Relaxed crystal structures

KCo2F7 (I4/mmm), relaxed in r2SCAN+U:
{"group": "I4/mmm", "cell": {"a": 3.925, "c": 15.72}, "sites": [["K", "2b", 0, 0, 0.5], ["Co", "4e", 0, 0, 0.1323], ["F", "2a", 0, 0, 0], ["F", "8g", 0, 0.5, 0.1143], ["F", "4e", 0, 0, 0.2417]]}
